Relaxed structures: Au(111) on Ta2C(01−11) (anti-CdI2 structure)

The metal film is strained to fit the substrate, and the learned potential PET-MAD placed it. DFT then relaxed the substrate's upper half and the film's two nearest planes, with the rest of the film rigid.

The substrate's slab alone (24 C and 48 Ta atoms), relaxed in r2SCAN+rVV10:
72
Lattice="1.5514 5.6171 0 -17.0655 5.6171 0 0 0 27.9342" pbc="T T F"
C -6.205 2.546 5.5
C -3.103 2.546 5.5
C 0 2.546 5.5
C -13.962 8.163 5.5
C -10.86 8.163 5.5
C -7.757 8.163 5.5
Ta -1.551 1.054 5.564
Ta -15.514 6.671 5.564
Ta -12.411 6.671 5.564
Ta -9.308 6.671 5.564
Ta -6.205 6.671 5.564
Ta -3.102 6.671 5.564
Ta -10.86 4.025 5.847
Ta -7.757 4.025 5.847
Ta -4.654 4.025 5.847
Ta -1.551 4.025 5.847
Ta -15.514 9.642 5.847
Ta -12.411 9.642 5.847
Ta -6.206 2.325 7.819
Ta -3.103 2.325 7.819
Ta 0 2.325 7.819
Ta -13.963 7.942 7.819
Ta -10.86 7.942 7.819
Ta -7.757 7.942 7.819
C -10.86 3.856 7.987
C -7.757 3.856 7.987
C -4.654 3.856 7.987
C -1.551 3.856 7.987
C -15.514 9.473 7.987
C -12.411 9.473 7.987
Ta -15.514 5.385 8.175
Ta -12.411 5.385 8.175
Ta -9.309 5.385 8.175
Ta -6.206 5.385 8.175
Ta -3.103 5.385 8.175
Ta 0 5.385 8.175
Ta -10.86 3.613 10.16
Ta -7.757 3.613 10.16
Ta -4.654 3.613 10.16
Ta -1.551 3.613 10.16
Ta -15.514 9.23 10.16
Ta -12.411 9.23 10.16
C -15.514 5.142 10.347
C -12.411 5.142 10.347
C -9.308 5.142 10.347
C -6.206 5.142 10.347
C -3.103 5.142 10.347
C 0 5.142 10.347
Ta -3.103 1.056 10.515
Ta 0 1.056 10.515
Ta -13.962 6.674 10.515
Ta -10.86 6.674 10.515
Ta -7.757 6.674 10.515
Ta -4.654 6.674 10.515
Ta -12.411 4.973 12.488
Ta -9.308 4.973 12.488
Ta -6.205 4.973 12.488
Ta -3.103 4.973 12.488
Ta 0 4.973 12.488
Ta -13.962 10.591 12.488
C 0 0.836 12.834
Ta -4.654 2.328 12.77
Ta -1.551 2.328 12.77
C -13.963 6.453 12.834
C -10.86 6.453 12.834
C -7.757 6.453 12.834
C -4.654 6.453 12.834
C -1.551 6.453 12.834
Ta -15.514 7.945 12.77
Ta -12.411 7.945 12.77
Ta -9.309 7.945 12.77
Ta -6.206 7.945 12.77

The strained film alone (56 Au atoms), relaxed in r2SCAN+rVV10:
56
Lattice="1.5514 5.6171 0 -17.0655 5.6171 0 0 0 27.9342" pbc="T T F"
Au -1.862 0.726 15.192
Au -3.967 2.732 15.192
Au -1.086 3.535 15.192
Au -8.954 3.936 15.192
Au -6.073 4.738 15.192
Au -13.941 5.14 15.192
Au -3.191 5.541 15.192
Au -11.059 5.942 15.192
Au -8.178 6.745 15.192
Au -16.046 7.146 15.192
Au -5.297 7.547 15.192
Au -13.165 7.948 15.192
Au -10.284 8.751 15.192
Au -15.27 9.954 15.192
Au -0.642 1.9 17.52
Au -5.628 3.104 17.52
Au -2.747 3.906 17.52
Au -10.615 4.308 17.52
Au 0.134 4.709 17.52
Au -7.734 5.11 17.52
Au -15.602 5.511 17.52
Au -4.853 5.913 17.52
Au -12.721 6.314 17.52
Au -1.972 6.715 17.52
Au -9.839 7.116 17.52
Au -6.958 7.919 17.52
Au -14.826 8.32 17.52
Au -11.945 9.122 17.52
Au -0.205 0.283 19.815
Au -2.31 2.289 19.815
Au 0.571 3.092 19.815
Au -7.297 3.493 19.815
Au -4.416 4.295 19.815
Au -12.284 4.697 19.815
Au -1.535 5.098 19.815
Au -9.403 5.499 19.815
Au -6.521 6.302 19.815
Au -14.389 6.703 19.815
Au -3.64 7.104 19.815
Au -11.508 7.505 19.815
Au -8.627 8.308 19.815
Au -13.614 9.511 19.815
Au -1.867 0.684 22.183
Au -3.973 2.691 22.183
Au -1.091 3.493 22.183
Au -8.959 3.894 22.183
Au -6.078 4.697 22.183
Au -13.946 5.098 22.183
Au -3.197 5.499 22.183
Au -11.065 5.9 22.183
Au -8.184 6.703 22.183
Au -16.052 7.104 22.183
Au -5.302 7.505 22.183
Au -13.17 7.906 22.183
Au -10.289 8.709 22.183
Au -15.276 9.912 22.183
